Relaxed structures: V5MnSi2

One point defect at a time was put into V5MnSi2: V vacancy (site 2 of 2); V-on-Mn antisite. The perfect cell has 32 atoms. Its lattice was held, and the atoms relaxed.

A neutral V vacancy (site 2 of 2) in V5MnSi2 (P-4m2), 32-atom cell, relaxed in r2SCAN:
31
Lattice="4.6086 4.6086 -4.6317 4.6086 -4.6086 4.6317 -4.6086 -4.6086 -4.6317" pbc="T T T"
Mn -0.02 -0.036 -6.938
V 2.301 -3.458 -5.781
Si -0.006 -2.304 -5.772
V 2.301 -1.151 -5.781
V 2.291 1.14 -5.785
V 0.001 -4.605 -4.616
V 0.001 -0.004 -4.616
V 4.61 0.014 -4.619
V 4.61 4.595 -4.619
Si -2.299 -4.637 -3.47
Si 2.318 -4.589 -3.474
V -1.241 -2.304 -3.494
V 1.158 -2.304 -3.471
V 3.608 -2.304 -3.456
Si 2.318 -0.019 -3.474
V 3.453 2.304 -3.483
V 5.758 2.304 -3.47
Mn 0.003 -4.608 -2.318
Mn 0.003 -0.001 -2.318
Mn 4.589 0.036 -2.306
Si -0.019 -6.913 -1.204
V 2.309 -5.766 -1.188
V 2.306 -3.457 -1.167
Si -0.016 -2.304 -1.173
V 2.306 -1.152 -1.167
V 6.899 -1.14 -1.153
V 2.309 1.158 -1.188
Si 4.598 -2.304 -1.125
V 5.761 -2.304 1.146
Si 2.31 -4.58 1.161
V 3.454 -2.304 1.156

A neutral V vacancy (site 2 of 2) in V5MnSi2 (P-4m2), 32-atom cell, relaxed in PBEsol:
31
Lattice="4.5841 4.5841 -4.6104 4.5841 -4.5841 4.6104 -4.5841 -4.5841 -4.6104" pbc="T T T"
V -0.001 -0.012 -9.207
Mn -0.021 -0.035 -6.91
V 2.29 -1.141 -5.757
V 2.283 1.139 -5.759
Si -0.003 -2.292 -5.746
V 0.001 -4.581 -4.597
V 0.001 -0.003 -4.597
V 4.584 0.012 -4.597
Si -2.289 -4.604 -3.454
Si 2.303 -4.565 -3.458
V -1.227 -2.292 -3.473
V 1.152 -2.292 -3.454
Si 2.303 -0.019 -3.458
V 3.436 2.292 -3.464
V 5.73 2.292 -3.451
V 3.587 -2.292 -3.443
Mn 0 -4.582 -2.307
Mn 0 -0.002 -2.307
Mn 4.563 0.035 -2.299
Si -0.02 -6.876 -1.196
V 2.296 -5.736 -1.181
V 2.294 -3.442 -1.161
Si -0.011 -2.292 -1.166
V 2.294 -1.142 -1.161
V 2.296 1.152 -1.181
Si 4.576 -2.292 -1.127
V 6.868 -1.139 -1.149
V 6.874 1.141 -1.147
V 5.727 -2.292 1.145
Si 2.295 -4.564 1.157
V 3.435 -2.292 1.151

A neutral V-on-Mn antisite in V5MnSi2 (P-4m2), 32-atom cell, relaxed in r2SCAN:
{"group": "I-4m2", "cell": {"a": 9.217, "c": 9.263}, "sites": [["Mn", "2a", 0, 0, 0], ["Mn", "4f", 0, 0.5, 0.5005], ["Si", "8i", 0, 0.2509, 0.8747], ["Si", "8i", 0, 0.2515, 0.3746], ["V", "2b", 0, 0, 0.5], ["V", "2c", 0, 0.5, 0.25], ["V", "2d", 0, 0.5, 0.75], ["V", "4e", 0, 0, 0.2457], ["V", "16j", 0.1245, 0.25, 0.1243], ["V", "16j", 0.1259, 0.2503, 0.6253]]}

A neutral V-on-Mn antisite in V5MnSi2 (P-4m2), 32-atom cell, relaxed in PBEsol:
{"group": "I-4m2", "cell": {"a": 9.168, "c": 9.221}, "sites": [["Mn", "2a", 0, 0, 0], ["Mn", "4f", 0, 0.5, 0.5006], ["Si", "8i", 0, 0.2507, 0.8747], ["Si", "8i", 0, 0.2515, 0.3746], ["V", "2b", 0, 0, 0.5], ["V", "2c", 0, 0.5, 0.25], ["V", "2d", 0, 0.5, 0.75], ["V", "4e", 0, 0, 0.2464], ["V", "16j", 0.1241, 0.25, 0.124], ["V", "16j", 0.1256, 0.2503, 0.6253]]}
